Relaxed structures from a DFT study of these cases:
- a 2-atom Ag cluster on hydroxylated α-Al2O3(0001), with 15.3 bridging OH per nm²
- a single Ag adatom on hydroxylated α-Al2O3(0001), with 15.3 bridging OH per nm²
- a 3-atom Ag cluster on hydroxylated α-Al2O3(0001), with 15.3 bridging OH per nm²
- a 4-atom Ag cluster on hydroxylated α-Al2O3(0001), with 15.3 bridging OH per nm²
- a 5-atom Ag cluster on hydroxylated α-Al2O3(0001), with 15.3 bridging OH per nm²
- a 6-atom Ag cluster on hydroxylated α-Al2O3(0001), with 15.3 bridging OH per nm²

They can include metastable forms and reference structures, such as a clean host or a free molecule. Learned potentials proposed many of the starting structures, and made any amorphous part.

A slab (Ag5Al49H21O84, net moment 1 μB), relaxed in r2SCAN+rVV10 with the first 35 atoms held:
159
Lattice="12.5758 0 0 -6.2879 10.891 0 0 0 26" pbc="T T F"
Al 0.001 0 2
Al 8.085 1.556 2
Al 3.594 3.112 2
Al -0.897 4.668 2
Al 7.187 6.224 2
Al 2.696 7.78 2
Al -1.796 9.336 2
O 11.002 0.59 2.137
O 1.299 1.069 2.137
O 3.871 1.453 2.137
O 6.511 2.146 2.137
O 9.383 2.625 2.137
O -0.621 3.009 2.137
O 2.019 3.702 2.137
O 4.892 4.181 2.137
O 7.464 4.565 2.137
O -2.472 5.258 2.137
O 0.401 5.737 2.137
O 2.972 6.121 2.137
O 5.612 6.814 2.137
O -4.091 7.293 2.137
O -1.519 7.677 2.137
O 1.121 8.369 2.137
O 3.994 8.848 2.137
O 6.565 9.233 2.137
O -3.37 9.925 2.137
O -0.498 10.404 2.137
O 2.074 10.788 2.137
Al 5.39 1.038 3.002
Al 0.899 2.594 3.002
Al 8.984 4.149 3.002
Al 4.492 5.705 3.002
Al 0.001 7.261 3.002
Al -4.49 8.817 3.002
Al 3.594 10.373 3.002
Al 2.695 0.52 3.279
Al 10.779 2.075 3.28
Al 6.289 3.631 3.281
Al 1.797 5.187 3.28
Al -2.694 6.741 3.279
Al 5.39 8.298 3.281
Al 0.9 9.854 3.279
O 4.275 0.066 4.279
O 6.788 0.559 4.278
O 9.598 0.932 4.279
O -0.216 1.622 4.28
O 2.297 2.115 4.279
O 5.105 2.488 4.279
O 7.869 3.178 4.281
O 10.381 3.67 4.278
O 0.615 4.044 4.279
O 3.378 4.733 4.28
O 5.89 5.227 4.28
O 8.699 5.6 4.279
O -1.114 6.288 4.279
O 1.399 6.782 4.278
O 4.209 7.155 4.28
O 6.97 7.846 4.282
O -3.094 8.34 4.277
O -0.282 8.712 4.275
O 2.48 9.401 4.28
O 4.992 9.894 4.279
O -4.775 10.268 4.28
Al -1.794 9.334 5.139
Al 0 0 5.15
Al 8.086 1.555 5.153
Al 3.594 3.112 5.151
Al -0.898 4.666 5.152
Al 7.188 6.222 5.154
Al 2.697 7.778 5.152
Al 5.39 1.038 5.609
Al 0.893 2.598 5.611
Al 8.979 4.148 5.612
Al 4.49 5.706 5.614
Al 0.001 7.26 5.61
Al -4.494 8.817 5.611
Al 3.59 10.373 5.613
O -1.526 7.896 6.447
O 8.358 0.119 6.462
O 11.186 0.478 6.467
O 1.109 0.966 6.463
O 3.868 1.671 6.468
O 6.695 2.037 6.463
O 9.195 2.518 6.468
O -0.625 3.232 6.464
O 2.203 3.59 6.467
O 4.706 4.073 6.466
O 7.462 4.788 6.467
O -2.289 5.143 6.466
O 0.214 5.631 6.466
O 2.972 6.344 6.466
O 5.797 6.702 6.474
O 8.296 7.186 6.464
O 1.31 8.257 6.461
O 3.81 8.743 6.467
O 6.566 9.456 6.468
O -3.186 9.822 6.468
O -0.687 10.295 6.461
Al 2.683 0.524 7.379
Al 10.777 2.073 7.394
Al 6.291 3.628 7.392
Al 1.797 5.186 7.393
Al -2.695 6.734 7.384
Al 5.39 8.297 7.394
Al 0.904 9.849 7.393
Al 12.549 0.021 7.72
Al 8.062 1.571 7.725
Al 3.571 3.136 7.722
Al -0.92 4.686 7.724
Al 7.166 6.241 7.728
Al 2.675 7.799 7.724
Al -1.805 9.336 7.695
O -0.273 8.868 8.543
O 6.914 0.445 8.575
H 4.86 0.609 8.596
O 9.601 1.096 8.568
O -0.422 1.542 8.627
O 2.449 1.997 8.604
H 0.325 2.164 8.649
O 5.111 2.653 8.564
O 7.658 3.09 8.635
O -2.049 3.555 8.609
O 0.62 4.212 8.572
O 3.169 4.652 8.63
O 6.04 5.109 8.613
O 8.707 5.773 8.576
O -1.325 6.209 8.624
O 1.547 6.668 8.608
O 4.216 7.326 8.574
O 6.775 7.771 8.637
O -2.949 8.229 8.569
H 7.532 8.383 8.621
O 2.267 9.318 8.629
O 5.146 9.778 8.614
O -4.765 10.45 8.578
O -2.185 10.881 8.629
H 8.413 3.704 8.667
H 3.921 5.267 8.661
H -0.576 6.829 8.652
H 3.008 9.946 8.669
H -1.67 3.277 9.446
H 6.424 4.823 9.445
H -2.626 7.976 9.443
H 5.538 9.502 9.446
H 7.164 0.199 9.473
H 9.757 1.331 9.483
H 2.797 1.763 9.468
H 5.269 2.885 9.481
H 0.78 4.477 9.478
H 8.883 6.036 9.481
H 1.922 6.399 9.45
H 4.366 7.594 9.481
H -0.082 9.001 9.477
H -4.651 10.748 9.484
Ag -2.129 10.367 10.947
Ag -4.198 8.663 11.371
Ag 6.001 1.323 11.65
Ag -1.723 7.862 11.929
Ag 0.297 9.649 12.008

A slab (Ag5Al49H21O84, net moment 1 μB), relaxed in r2SCAN+rVV10 with the first 35 atoms held:
159
Lattice="12.5758 0 0 -6.2879 10.891 0 0 0 26" pbc="T T F"
Al 0.001 0 2
Al 8.085 1.556 2
Al 3.594 3.112 2
Al -0.897 4.668 2
Al 7.187 6.224 2
Al 2.696 7.78 2
Al -1.796 9.336 2
O 11.002 0.59 2.137
O 1.299 1.069 2.137
O 3.871 1.453 2.137
O 6.511 2.146 2.137
O 9.383 2.625 2.137
O -0.621 3.009 2.137
O 2.019 3.702 2.137
O 4.892 4.181 2.137
O 7.464 4.565 2.137
O -2.472 5.258 2.137
O 0.401 5.737 2.137
O 2.972 6.121 2.137
O 5.612 6.814 2.137
O -4.091 7.293 2.137
O -1.519 7.677 2.137
O 1.121 8.369 2.137
O 3.994 8.848 2.137
O 6.565 9.233 2.137
O -3.37 9.925 2.137
O -0.498 10.404 2.137
O 2.074 10.788 2.137
Al 5.39 1.038 3.002
Al 0.899 2.594 3.002
Al 8.984 4.149 3.002
Al 4.492 5.705 3.002
Al 0.001 7.261 3.002
Al -4.49 8.817 3.002
Al 3.594 10.373 3.002
Al 2.695 0.518 3.28
Al 10.78 2.075 3.279
Al 6.29 3.63 3.277
Al 1.797 5.187 3.278
Al -2.694 6.743 3.278
Al 5.39 8.299 3.278
Al 0.899 9.854 3.278
O 4.275 0.065 4.28
O 6.789 0.56 4.275
O 9.598 0.932 4.277
O -0.214 1.621 4.281
O 2.297 2.118 4.28
O 5.106 2.489 4.276
O 7.87 3.176 4.278
O 10.384 3.671 4.276
O 0.616 4.045 4.281
O 3.377 4.731 4.279
O 5.889 5.228 4.277
O 8.7 5.601 4.276
O -1.114 6.288 4.278
O 1.4 6.783 4.275
O 4.206 7.154 4.279
O 6.971 7.844 4.28
O -3.093 8.339 4.278
O -0.287 8.712 4.277
O 2.479 9.401 4.275
O 4.994 9.895 4.278
O -4.777 10.268 4.281
Al 3.597 3.111 5.145
Al 7.189 6.221 5.147
Al 2.694 7.781 5.148
Al 0 0 5.158
Al 8.086 1.554 5.154
Al -0.897 4.667 5.152
Al -1.797 9.334 5.156
Al 5.391 1.034 5.608
Al 0.897 2.593 5.614
Al 8.984 4.146 5.61
Al 4.491 5.708 5.606
Al -0.005 7.265 5.607
Al -4.494 8.817 5.611
Al 3.591 10.376 5.61
O 8.362 0.12 6.463
O 11.189 0.477 6.469
O 1.115 0.965 6.474
O 3.869 1.673 6.462
O 6.695 2.032 6.463
O 9.201 2.519 6.466
O -0.616 3.232 6.472
O 2.203 3.592 6.485
O 4.706 4.071 6.462
O 7.461 4.786 6.454
O -2.287 5.142 6.467
O 0.211 5.634 6.462
O 2.967 6.335 6.463
O 5.799 6.707 6.47
O 8.3 7.185 6.469
O -1.521 7.899 6.466
O 1.303 8.257 6.461
O 3.803 8.741 6.457
O 6.567 9.451 6.475
O -3.19 9.811 6.471
O -0.686 10.298 6.466
Al 2.695 0.514 7.397
Al 10.782 2.071 7.399
Al 6.299 3.624 7.394
Al 1.78 5.195 7.381
Al -2.688 6.738 7.397
Al 5.38 8.3 7.391
Al 0.898 9.853 7.393
Al 12.556 0.017 7.734
Al 8.066 1.573 7.724
Al 3.59 3.107 7.704
Al -0.919 4.683 7.723
Al 7.178 6.228 7.708
Al 2.672 7.804 7.715
Al -1.819 9.353 7.728
H 3.987 5.306 8.515
O 4.213 7.324 8.55
O 6.932 0.445 8.603
O 9.604 1.1 8.572
O -0.423 1.538 8.634
O 2.462 2.016 8.627
O 5.121 2.659 8.568
O 7.66 3.094 8.619
O -2.039 3.555 8.613
O 0.633 4.231 8.588
O 3.236 4.681 8.603
O 6.026 5.12 8.572
O 8.711 5.759 8.558
O -1.317 6.207 8.626
O 1.544 6.672 8.592
H -0.57 6.829 8.646
O 6.798 7.765 8.639
O -2.95 8.222 8.608
H 7.552 8.386 8.639
O -0.278 8.877 8.569
O 2.267 9.319 8.621
O 5.128 9.774 8.59
O -4.765 10.439 8.578
O -2.219 10.878 8.625
H 4.829 0.594 8.652
H 0.33 2.15 8.678
H 8.405 3.716 8.666
H 3.018 9.935 8.655
H 7.298 0.179 9.451
H 9.76 1.351 9.482
H 2.855 1.714 9.452
H 5.326 2.848 9.487
H -1.665 3.281 9.454
H 0.715 4.552 9.491
H 6.281 4.893 9.477
H 8.877 5.916 9.489
H 1.828 6.504 9.497
H 4.309 7.514 9.495
H -2.588 7.943 9.453
H -0.108 9.117 9.48
H 5.366 9.54 9.492
H -4.612 10.684 9.491
Ag 3.251 4.582 10.807
Ag 6.286 7.149 10.894
Ag 3.906 6.95 12.115
Ag 5.654 4.876 12.169
Ag 3.1 4.541 13.371

A slab (Ag5Al49H21O84, net moment 1 μB), relaxed in r2SCAN+rVV10 with the first 35 atoms held:
159
Lattice="12.5758 0 0 -6.2879 10.891 0 0 0 26" pbc="T T F"
Al 0.001 0 2
Al 8.085 1.556 2
Al 3.594 3.112 2
Al -0.897 4.668 2
Al 7.187 6.224 2
Al 2.696 7.78 2
Al -1.796 9.336 2
O 11.002 0.59 2.137
O 1.299 1.069 2.137
O 3.871 1.453 2.137
O 6.511 2.146 2.137
O 9.383 2.625 2.137
O -0.621 3.009 2.137
O 2.019 3.702 2.137
O 4.892 4.181 2.137
O 7.464 4.565 2.137
O -2.472 5.258 2.137
O 0.401 5.737 2.137
O 2.972 6.121 2.137
O 5.612 6.814 2.137
O -4.091 7.293 2.137
O -1.519 7.677 2.137
O 1.121 8.369 2.137
O 3.994 8.848 2.137
O 6.565 9.233 2.137
O -3.37 9.925 2.137
O -0.498 10.404 2.137
O 2.074 10.788 2.137
Al 5.39 1.038 3.002
Al 0.899 2.594 3.002
Al 8.984 4.149 3.002
Al 4.492 5.705 3.002
Al 0.001 7.261 3.002
Al -4.49 8.817 3.002
Al 3.594 10.373 3.002
Al 2.695 0.519 3.279
Al 10.78 2.075 3.28
Al 6.29 3.631 3.278
Al 1.796 5.186 3.278
Al -2.694 6.742 3.278
Al 5.392 8.299 3.278
Al 0.898 9.855 3.277
O 4.275 0.066 4.279
O 6.791 0.56 4.278
O 9.597 0.931 4.281
O -0.216 1.62 4.281
O 2.297 2.116 4.279
O 5.106 2.489 4.278
O 7.87 3.176 4.28
O 10.383 3.67 4.278
O 0.615 4.044 4.279
O 3.377 4.731 4.279
O 5.891 5.226 4.277
O 8.699 5.599 4.277
O -1.114 6.289 4.278
O 1.399 6.786 4.277
O 4.208 7.156 4.277
O 6.971 7.844 4.279
O -3.091 8.339 4.276
O -0.284 8.713 4.279
O 2.48 9.4 4.278
O 4.992 9.894 4.279
O -4.776 10.268 4.279
Al 3.594 3.111 5.15
Al 2.697 7.78 5.141
Al 8.086 1.556 5.154
Al -0.898 4.668 5.155
Al 7.19 6.221 5.154
Al -1.798 9.334 5.151
Al -6.285 10.889 5.158
Al 5.388 1.041 5.607
Al 0.895 2.593 5.613
Al 8.983 4.149 5.613
Al 4.495 5.704 5.605
Al -0.003 7.264 5.611
Al -4.495 8.815 5.612
Al 3.595 10.373 5.608
O 8.363 0.114 6.473
O 11.185 0.475 6.472
O 1.113 0.964 6.469
O 3.87 1.675 6.464
O 6.697 2.032 6.466
O 9.199 2.517 6.47
O -0.618 3.233 6.47
O 2.202 3.591 6.476
O 4.707 4.074 6.466
O 7.464 4.786 6.465
O -2.288 5.143 6.469
O 0.21 5.631 6.458
O 2.966 6.336 6.453
O 5.799 6.699 6.464
O 8.302 7.186 6.466
O -1.516 7.902 6.468
O 1.307 8.268 6.472
O 3.81 8.738 6.466
O 6.566 9.456 6.468
O -3.188 9.811 6.468
O -0.689 10.303 6.463
Al 2.693 0.515 7.395
Al 10.787 2.073 7.399
Al 6.296 3.628 7.394
Al 1.782 5.186 7.387
Al -2.692 6.738 7.397
Al 5.402 8.295 7.401
Al 0.881 9.862 7.378
Al 12.555 0.017 7.733
Al 8.071 1.579 7.727
Al 3.579 3.116 7.714
Al -0.919 4.685 7.728
Al 7.17 6.243 7.724
Al 2.696 7.775 7.694
Al -1.823 9.351 7.721
O 4.224 7.316 8.547
O 6.935 0.446 8.595
H 4.819 0.605 8.642
O 9.607 1.091 8.572
O -0.422 1.54 8.631
O 2.45 2.007 8.616
O 5.117 2.653 8.568
O 7.661 3.096 8.63
O -2.044 3.553 8.611
O 0.628 4.237 8.588
O 3.211 4.667 8.613
O 6.029 5.115 8.599
H 3.969 5.28 8.554
O 8.707 5.764 8.57
O -1.321 6.21 8.623
O 1.532 6.691 8.559
O 6.766 7.762 8.625
O -2.941 8.222 8.612
O -0.273 8.902 8.585
O 2.328 9.335 8.619
O 5.126 9.779 8.6
H 3.085 9.957 8.584
O -4.766 10.435 8.569
O -2.219 10.877 8.623
H 0.33 2.154 8.674
H 8.411 3.715 8.666
H -0.568 6.824 8.658
H 7.518 8.377 8.665
H 7.226 0.236 9.488
H 9.774 1.329 9.485
H 2.827 1.717 9.451
H 5.297 2.884 9.48
H -1.671 3.29 9.457
H 0.737 4.527 9.501
H 6.372 4.867 9.461
H 8.872 6.008 9.482
H 1.74 6.467 9.481
H 4.395 7.386 9.493
H -2.563 7.948 9.452
H -0.211 9.204 9.497
H 5.434 9.5 9.467
H -4.604 10.662 9.486
Ag 2.096 8.914 10.777
Ag 2.984 5.103 10.973
Ag 1.019 6.612 11.997
Ag 3.631 7.304 12.351
Ag 1.488 9.022 13.282

A slab (Ag5Al49H21O84, net moment 1 μB), relaxed in r2SCAN+rVV10 with the first 35 atoms held:
159
Lattice="12.5758 0 0 -6.2879 10.891 0 0 0 26" pbc="T T F"
Al 0.001 0 2
Al 8.085 1.556 2
Al 3.594 3.112 2
Al -0.897 4.668 2
Al 7.187 6.224 2
Al 2.696 7.78 2
Al -1.796 9.336 2
O 11.002 0.59 2.137
O 1.299 1.069 2.137
O 3.871 1.453 2.137
O 6.511 2.146 2.137
O 9.383 2.625 2.137
O -0.621 3.009 2.137
O 2.019 3.702 2.137
O 4.892 4.181 2.137
O 7.464 4.565 2.137
O -2.472 5.258 2.137
O 0.401 5.737 2.137
O 2.972 6.121 2.137
O 5.612 6.814 2.137
O -4.091 7.293 2.137
O -1.519 7.677 2.137
O 1.121 8.369 2.137
O 3.994 8.848 2.137
O 6.565 9.233 2.137
O -3.37 9.925 2.137
O -0.498 10.404 2.137
O 2.074 10.788 2.137
Al 5.39 1.038 3.002
Al 0.899 2.594 3.002
Al 8.984 4.149 3.002
Al 4.492 5.705 3.002
Al 0.001 7.261 3.002
Al -4.49 8.817 3.002
Al 3.594 10.373 3.002
Al 2.694 0.519 3.281
Al 10.781 2.075 3.28
Al 6.288 3.632 3.28
Al 1.797 5.187 3.281
Al -2.694 6.742 3.282
Al 5.391 8.298 3.282
Al 0.9 9.853 3.28
O 4.275 0.065 4.281
O 6.787 0.56 4.278
O 9.599 0.933 4.276
O -0.215 1.621 4.28
O 2.297 2.115 4.276
O 5.106 2.487 4.28
O 7.868 3.177 4.28
O 10.381 3.671 4.279
O 0.613 4.045 4.279
O 3.377 4.734 4.278
O 5.892 5.226 4.279
O 8.698 5.6 4.282
O -1.115 6.289 4.282
O 1.399 6.782 4.278
O 4.209 7.156 4.279
O 6.972 7.845 4.283
O -3.092 8.339 4.281
O -0.283 8.713 4.279
O 2.48 9.4 4.279
O 4.994 9.893 4.278
O -4.773 10.268 4.282
Al 8.089 1.554 5.141
Al 3.591 3.112 5.148
Al -1.794 9.334 5.147
Al -0.898 4.667 5.156
Al 7.186 6.223 5.157
Al 2.697 7.778 5.153
Al -6.287 10.89 5.152
Al 5.389 1.04 5.608
Al 0.893 2.597 5.612
Al 8.982 4.15 5.611
Al 4.489 5.709 5.612
Al 0.001 7.258 5.613
Al -4.493 8.816 5.617
Al 3.595 10.37 5.612
O 8.355 0.116 6.449
O 11.19 0.476 6.463
O 1.112 0.966 6.465
O 3.866 1.669 6.463
O 6.698 2.038 6.471
O 9.198 2.517 6.462
O -0.624 3.232 6.466
O 2.203 3.589 6.463
O 4.702 4.072 6.457
O 7.463 4.783 6.472
O -2.289 5.145 6.47
O 0.213 5.629 6.467
O 2.97 6.344 6.463
O 5.799 6.702 6.469
O 8.301 7.186 6.474
O -1.521 7.898 6.464
O 1.306 8.257 6.464
O 3.811 8.741 6.466
O 6.568 9.456 6.471
O -3.186 9.815 6.479
O -0.684 10.299 6.468
Al 2.681 0.524 7.382
Al 10.786 2.07 7.399
Al 6.277 3.635 7.382
Al 1.797 5.185 7.393
Al -2.693 6.737 7.396
Al 5.392 8.296 7.399
Al 0.907 9.848 7.39
Al 12.554 0.018 7.724
Al 8.08 1.557 7.699
Al 3.572 3.136 7.718
Al -0.92 4.683 7.731
Al 7.165 6.242 7.735
Al 2.675 7.798 7.724
Al -1.805 9.336 7.712
H 4.854 0.642 8.504
O 9.613 1.091 8.54
O 5.122 2.654 8.546
O 4.115 0.008 8.611
O 6.944 0.455 8.598
O -0.418 1.54 8.625
O 2.451 2.003 8.604
O 7.707 3.109 8.625
O 10.515 3.556 8.598
H 8.463 3.73 8.595
O 0.622 4.208 8.568
O 3.169 4.652 8.622
O 6.027 5.107 8.587
O 8.708 5.768 8.575
O -1.321 6.208 8.628
O 1.542 6.668 8.603
O 4.213 7.325 8.573
O 6.762 7.761 8.636
O -2.932 8.233 8.624
O -0.269 8.887 8.569
O 2.27 9.32 8.618
O 5.141 9.782 8.611
O -4.76 10.449 8.585
H 0.325 2.166 8.651
H 3.919 5.27 8.653
H -0.562 6.815 8.654
H 7.514 8.376 8.674
H 3.019 9.939 8.664
H 7.284 0.177 9.458
H 9.743 1.229 9.486
H 2.79 1.801 9.482
H 5.235 2.822 9.493
H -1.764 3.28 9.469
H 0.793 4.436 9.481
H 6.256 4.871 9.49
H 8.87 5.997 9.49
H 1.903 6.404 9.452
H 4.369 7.574 9.483
H -2.54 7.937 9.451
H -0.072 9.085 9.489
H 5.5 9.516 9.461
H -4.656 10.763 9.484
Ag 4.599 0.108 10.886
Ag 7.55 2.555 10.865
Ag 9.42 1.006 12.001
Ag 5.101 2.484 12.021
Ag 6.847 0.351 12.257

A slab (Ag5Al49H21O84, net moment 1 μB), relaxed in r2SCAN+rVV10 with the first 35 atoms held:
159
Lattice="12.5758 0 0 -6.2879 10.891 0 0 0 26" pbc="T T F"
Al 0.001 0 2
Al 8.085 1.556 2
Al 3.594 3.112 2
Al -0.897 4.668 2
Al 7.187 6.224 2
Al 2.696 7.78 2
Al -1.796 9.336 2
O 11.002 0.59 2.137
O 1.299 1.069 2.137
O 3.871 1.453 2.137
O 6.511 2.146 2.137
O 9.383 2.625 2.137
O -0.621 3.009 2.137
O 2.019 3.702 2.137
O 4.892 4.181 2.137
O 7.464 4.565 2.137
O -2.472 5.258 2.137
O 0.401 5.737 2.137
O 2.972 6.121 2.137
O 5.612 6.814 2.137
O -4.091 7.293 2.137
O -1.519 7.677 2.137
O 1.121 8.369 2.137
O 3.994 8.848 2.137
O 6.565 9.233 2.137
O -3.37 9.925 2.137
O -0.498 10.404 2.137
O 2.074 10.788 2.137
Al 5.39 1.038 3.002
Al 0.899 2.594 3.002
Al 8.984 4.149 3.002
Al 4.492 5.705 3.002
Al 0.001 7.261 3.002
Al -4.49 8.817 3.002
Al 3.594 10.373 3.002
Al 2.696 0.518 3.279
Al 10.779 2.075 3.279
Al 6.29 3.631 3.279
Al 1.797 5.188 3.279
Al -2.694 6.743 3.279
Al 5.39 8.298 3.281
Al 0.899 9.854 3.28
O 4.277 0.066 4.279
O 6.79 0.559 4.278
O 9.599 0.931 4.28
O -0.216 1.621 4.279
O 2.296 2.117 4.279
O 5.107 2.489 4.277
O 7.869 3.177 4.279
O 10.382 3.67 4.275
O 0.615 4.043 4.279
O 3.377 4.733 4.282
O 5.889 5.227 4.28
O 8.697 5.6 4.276
O -1.113 6.29 4.275
O 1.401 6.782 4.279
O 4.206 7.155 4.282
O 6.969 7.844 4.281
O -3.093 8.338 4.277
O -0.282 8.712 4.278
O 2.481 9.401 4.282
O 4.992 9.895 4.281
O -4.775 10.267 4.277
Al 0.003 0 5.146
Al 3.596 3.11 5.145
Al -0.9 4.669 5.146
Al 8.086 1.555 5.153
Al 7.187 6.222 5.154
Al 2.695 7.78 5.156
Al -1.795 9.334 5.153
Al 5.391 1.035 5.611
Al 0.897 2.596 5.609
Al 8.979 4.151 5.609
Al 4.489 5.706 5.612
Al -0.003 7.265 5.611
Al -4.492 8.815 5.61
Al 3.592 10.373 5.615
O 8.364 0.119 6.47
O 11.186 0.479 6.479
O 1.112 0.96 6.459
O 3.867 1.676 6.454
O 6.697 2.031 6.466
O 9.194 2.517 6.46
O -0.626 3.227 6.462
O 2.206 3.599 6.475
O 4.706 4.074 6.472
O 7.461 4.787 6.463
O -2.289 5.151 6.452
O 0.211 5.63 6.456
O 2.971 6.337 6.477
O 5.794 6.699 6.471
O 8.296 7.185 6.465
O -1.521 7.901 6.461
O 1.309 8.258 6.467
O 3.81 8.741 6.472
O 6.562 9.453 6.461
O -3.186 9.812 6.463
O -0.681 10.298 6.465
Al 2.7 0.511 7.392
Al 10.767 2.079 7.39
Al 6.298 3.627 7.392
Al 1.781 5.191 7.388
Al -2.695 6.742 7.39
Al 5.392 8.293 7.396
Al 0.9 9.851 7.397
Al 12.566 0 7.708
Al 8.067 1.571 7.725
Al 3.589 3.112 7.705
Al -0.929 4.688 7.711
Al 7.165 6.242 7.728
Al 2.677 7.799 7.731
Al -1.817 9.354 7.724
H 0.376 2.181 8.544
O 6.943 0.444 8.615
O 9.613 1.115 8.59
O -0.374 1.556 8.606
O 2.433 2.011 8.57
O 5.121 2.646 8.557
O 7.666 3.097 8.625
O 10.516 3.562 8.573
H 8.42 3.711 8.643
O 0.615 4.221 8.559
O 3.213 4.653 8.648
O 6.035 5.109 8.61
H 3.965 5.278 8.64
O 8.706 5.766 8.566
O -1.325 6.207 8.617
O 1.538 6.665 8.59
H -0.577 6.827 8.647
O 4.216 7.322 8.578
O 6.764 7.765 8.627
O -2.949 8.224 8.601
O -0.278 8.88 8.571
O 2.272 9.316 8.634
O 5.152 9.786 8.624
O -4.764 10.441 8.571
O -2.223 10.876 8.618
H 4.812 0.604 8.657
H 7.522 8.374 8.655
H 3.022 9.933 8.676
H 6.412 4.825 9.447
H -2.588 7.955 9.449
H 5.554 9.49 9.446
H 7.328 0.167 9.45
H 9.729 1.427 9.493
H 2.671 1.759 9.472
H 5.31 2.801 9.482
H -1.836 3.399 9.501
H 0.658 4.464 9.494
H 8.889 5.989 9.479
H 1.776 6.448 9.495
H 4.37 7.581 9.487
H -0.122 9.135 9.48
H -4.591 10.667 9.489
Ag 2.659 4.095 10.82
Ag -0.37 1.6 10.935
Ag 2.098 1.774 12.044
Ag 10.375 3.161 12.084
Ag 0.366 3.913 12.149

A slab (Ag5Al49H21O84, net moment 1 μB), relaxed in r2SCAN+rVV10 with the first 35 atoms held:
159
Lattice="12.5758 0 0 -6.2879 10.891 0 0 0 26" pbc="T T F"
Al 0.001 0 2
Al 8.085 1.556 2
Al 3.594 3.112 2
Al -0.897 4.668 2
Al 7.187 6.224 2
Al 2.696 7.78 2
Al -1.796 9.336 2
O 11.002 0.59 2.137
O 1.299 1.069 2.137
O 3.871 1.453 2.137
O 6.511 2.146 2.137
O 9.383 2.625 2.137
O -0.621 3.009 2.137
O 2.019 3.702 2.137
O 4.892 4.181 2.137
O 7.464 4.565 2.137
O -2.472 5.258 2.137
O 0.401 5.737 2.137
O 2.972 6.121 2.137
O 5.612 6.814 2.137
O -4.091 7.293 2.137
O -1.519 7.677 2.137
O 1.121 8.369 2.137
O 3.994 8.848 2.137
O 6.565 9.233 2.137
O -3.37 9.925 2.137
O -0.498 10.404 2.137
O 2.074 10.788 2.137
Al 5.39 1.038 3.002
Al 0.899 2.594 3.002
Al 8.984 4.149 3.002
Al 4.492 5.705 3.002
Al 0.001 7.261 3.002
Al -4.49 8.817 3.002
Al 3.594 10.373 3.002
Al 2.695 0.518 3.281
Al 10.779 2.074 3.281
Al 6.291 3.632 3.28
Al 1.797 5.188 3.28
Al -2.694 6.743 3.283
Al 5.391 8.299 3.283
Al 0.899 9.853 3.282
O 4.275 0.065 4.282
O 6.787 0.558 4.277
O 9.597 0.931 4.278
O -0.217 1.622 4.28
O 2.296 2.115 4.277
O 5.106 2.488 4.272
O 7.869 3.178 4.278
O 10.382 3.669 4.277
O 0.613 4.043 4.281
O 3.379 4.734 4.275
O 5.894 5.23 4.277
O 8.702 5.602 4.278
O -1.113 6.289 4.282
O 1.399 6.78 4.281
O 4.208 7.156 4.28
O 6.972 7.848 4.282
O -3.092 8.342 4.282
O -0.284 8.711 4.281
O 2.478 9.398 4.282
O 4.991 9.892 4.279
O -4.775 10.271 4.283
Al 3.596 3.113 5.133
Al 8.086 1.554 5.151
Al -0.903 4.665 5.152
Al 7.193 6.226 5.156
Al 2.696 7.777 5.157
Al -1.794 9.334 5.154
Al 6.284 10.89 5.154
Al 5.394 1.035 5.606
Al 0.892 2.599 5.607
Al 8.982 4.15 5.611
Al 4.5 5.712 5.607
Al -0.004 7.259 5.615
Al -4.493 8.82 5.619
Al 3.586 10.367 5.617
O 4.723 4.075 6.449
O 8.351 0.115 6.463
O 11.182 0.474 6.467
O 1.102 0.977 6.472
O 3.874 1.673 6.454
O 6.696 2.037 6.457
O 9.191 2.515 6.459
O -0.627 3.22 6.473
O 2.213 3.6 6.458
O 7.469 4.795 6.462
O -2.284 5.143 6.464
O 0.216 5.618 6.468
O 2.974 6.339 6.464
O 5.802 6.706 6.468
O 8.306 7.19 6.47
O -1.524 7.899 6.467
O 1.304 8.25 6.469
O 3.805 8.738 6.472
O 6.567 9.462 6.472
O -3.191 9.823 6.484
O -0.69 10.297 6.471
Al 2.68 0.537 7.387
Al 10.748 2.058 7.391
Al 6.317 3.64 7.395
Al 1.801 5.187 7.37
Al -2.687 6.734 7.4
Al 5.392 8.297 7.402
Al 0.899 9.844 7.396
Al 12.55 0.019 7.728
Al 8.044 1.571 7.724
Al 3.643 3.126 7.682
Al -0.914 4.668 7.721
Al 7.173 6.251 7.732
Al 2.67 7.791 7.737
Al -1.822 9.35 7.727
O 5.151 2.658 8.545
O 4.099 0.027 8.623
O 6.906 0.444 8.593
H 4.889 0.6 8.561
O 9.569 1.084 8.561
O 2.506 2.041 8.598
O 7.672 3.102 8.616
O 10.519 3.555 8.595
H 8.431 3.707 8.646
O 0.648 4.143 8.581
O 3.228 4.664 8.594
O 6.032 5.121 8.59
H 3.966 5.306 8.578
O 8.713 5.772 8.57
O -1.306 6.188 8.625
O 1.533 6.639 8.585
O 4.213 7.312 8.569
O 6.764 7.768 8.631
O -2.942 8.229 8.616
O -0.284 8.878 8.571
O 2.258 9.31 8.631
O 5.136 9.775 8.604
O -4.768 10.494 8.596
O -0.511 1.501 8.655
H 1.695 2.565 8.658
H -0.555 6.805 8.655
H 7.514 8.383 8.68
H 3.006 9.93 8.667
H 0.071 2.243 8.837
H 7.226 0.211 9.468
H 9.773 1.292 9.472
H 5.273 2.831 9.486
H -1.793 3.349 9.495
H 0.735 4.432 9.511
H 6.311 4.857 9.471
H 8.877 5.986 9.488
H 1.762 6.403 9.493
H 4.381 7.507 9.491
H -2.59 7.965 9.47
H -0.098 9.087 9.486
H 5.487 9.52 9.461
H -4.673 10.829 9.496
Ag 3.494 1.081 10.688
Ag 3.067 4.219 10.886
Ag 0.652 4.768 11.908
Ag 1.747 2.322 12.267
Ag 4.576 2.702 12.474
